Relaxed structures: P-4m2 AlGaAs2(100) [zincblende (110)] on P4mm BaTiO3(110)

1 cell of AlGaAs2(100) on 1 of BaTiO3(110), with [010] along [001]; the film is strained by +1.1% and −0.9% in the plane and +0.2% along its normal. The learned potential PET-MAD placed the film on the substrate, for up to three pairs of terminations. DFT then relaxed up to 6 Å on each side of the interface, with the rest of the substrate held and the rest of the film rigid, and the same atoms of each slab alone.

The strained slab of P-4m2 AlGaAs2(100) [zincblende (110)] alone (6 Al, 12 As and 6 Ga atoms), relaxed in r2SCAN+rVV10:
24
Lattice="4.0379 0 0 0 5.6231 0 0 0 35.84" pbc="T T F"
As 3.881 3.99 6.677
Al 1.861 2.822 7.332
Ga 3.89 5.204 8.828
As 1.87 0.995 8.921
Al 1.865 2.422 10.923
As 3.885 3.824 10.896
As 1.866 1.006 12.913
Ga 3.884 5.217 12.913
Al 1.866 2.407 14.916
As 3.886 3.795 14.916
As 1.866 1.006 16.919
Ga 3.884 5.217 16.918
Al 1.866 2.407 18.921
As 3.886 3.795 18.921
As 1.866 1.006 20.924
Ga 3.884 5.217 20.924
Al 1.866 2.407 22.927
As 3.886 3.795 22.927
Ga 3.888 5.234 24.906
As 1.87 1.03 24.95
As 3.889 3.788 26.906
Al 1.871 2.394 27.027
Ga 3.884 0.01 28.471
As 1.866 1.164 29.163

The interface (6 Al, 12 As, 7 Ba, 6 Ga, 21 O and 7 Ti atoms), relaxed in r2SCAN+rVV10:
59
Lattice="4.0379 0 0 0 5.6231 0 0 0 57.6" pbc="T T F"
O 1.973 1.396 7.158
Ba 4.036 5.618 8.179
O 3.964 2.929 8.341
Ti 2.059 2.592 8.422
O 1.956 4.353 9.664
O 1.985 1.456 9.828
Ti 2.103 5.542 11.134
O 3.947 5.612 11.132
Ba 0.016 2.79 11.178
O 1.974 1.406 12.56
O 1.974 4.217 12.56
Ba 0.013 0 13.966
Ti 2.087 2.812 13.966
O 3.953 2.812 13.966
O 1.974 1.406 15.372
O 1.974 4.217 15.372
Ti 2.087 0 16.777
O 3.953 0 16.777
Ba 0.013 2.812 16.777
O 1.974 1.406 18.183
O 1.974 4.217 18.183
Ba 0.013 0 19.589
Ti 2.087 2.812 19.589
O 3.953 2.812 19.589
O 1.97 1.437 20.989
O 1.977 4.237 21.037
O 3.936 0.029 22.416
Ba 0.018 2.828 22.363
Ti 2.106 5.596 22.418
O 1.97 1.486 23.762
O 1.94 4.403 23.93
O 3.937 2.915 25.043
Ti 2.103 2.748 25.058
Ba 0.004 0.117 25.449
O 1.936 1.654 26.53
As 3.887 3.913 28.127
Ga 1.874 2.53 28.284
As 1.875 0.978 30.176
Al 3.894 5.2 30.17
Ga 1.879 2.411 32.173
As 3.898 3.814 32.194
As 1.879 0.993 34.185
Al 3.897 5.227 34.185
Ga 1.877 2.415 36.187
As 3.896 3.827 36.187
As 1.879 0.993 38.19
Al 3.897 5.227 38.19
Ga 1.877 2.415 40.193
As 3.896 3.827 40.193
As 1.879 0.993 42.196
Al 3.897 5.227 42.196
Ga 1.877 2.415 44.198
As 3.896 3.827 44.198
As 1.878 1.021 46.216
Al 3.897 5.242 46.188
As 3.901 3.815 48.191
Ga 1.883 2.401 48.284
Al 3.892 0.02 49.779
As 1.874 1.188 50.435

The strained slab of P-4m2 AlGaAs2(100) [zincblende (110)] alone (6 Al, 12 As and 6 Ga atoms), relaxed in r2SCAN+rVV10:
24
Lattice="4.0379 0 0 0 5.6231 0 0 0 35.84" pbc="T T F"
As 3.905 3.953 6.674
Ga 1.886 2.797 7.368
Al 3.906 5.179 8.814
As 1.887 0.956 8.93
Ga 1.888 2.399 10.932
As 3.906 3.812 10.885
As 1.887 0.965 12.91
Al 3.905 5.199 12.911
Ga 1.885 2.387 14.913
As 3.905 3.799 14.913
As 1.887 0.965 16.916
Al 3.905 5.199 16.916
Ga 1.885 2.387 18.919
As 3.905 3.799 18.919
As 1.887 0.965 20.921
Al 3.905 5.199 20.922
Ga 1.885 2.387 22.924
As 3.905 3.799 22.924
As 1.887 0.993 24.941
Al 3.905 5.214 24.914
As 3.91 3.787 26.917
Ga 1.892 2.373 27.01
Al 3.901 5.615 28.505
As 1.883 1.159 29.16
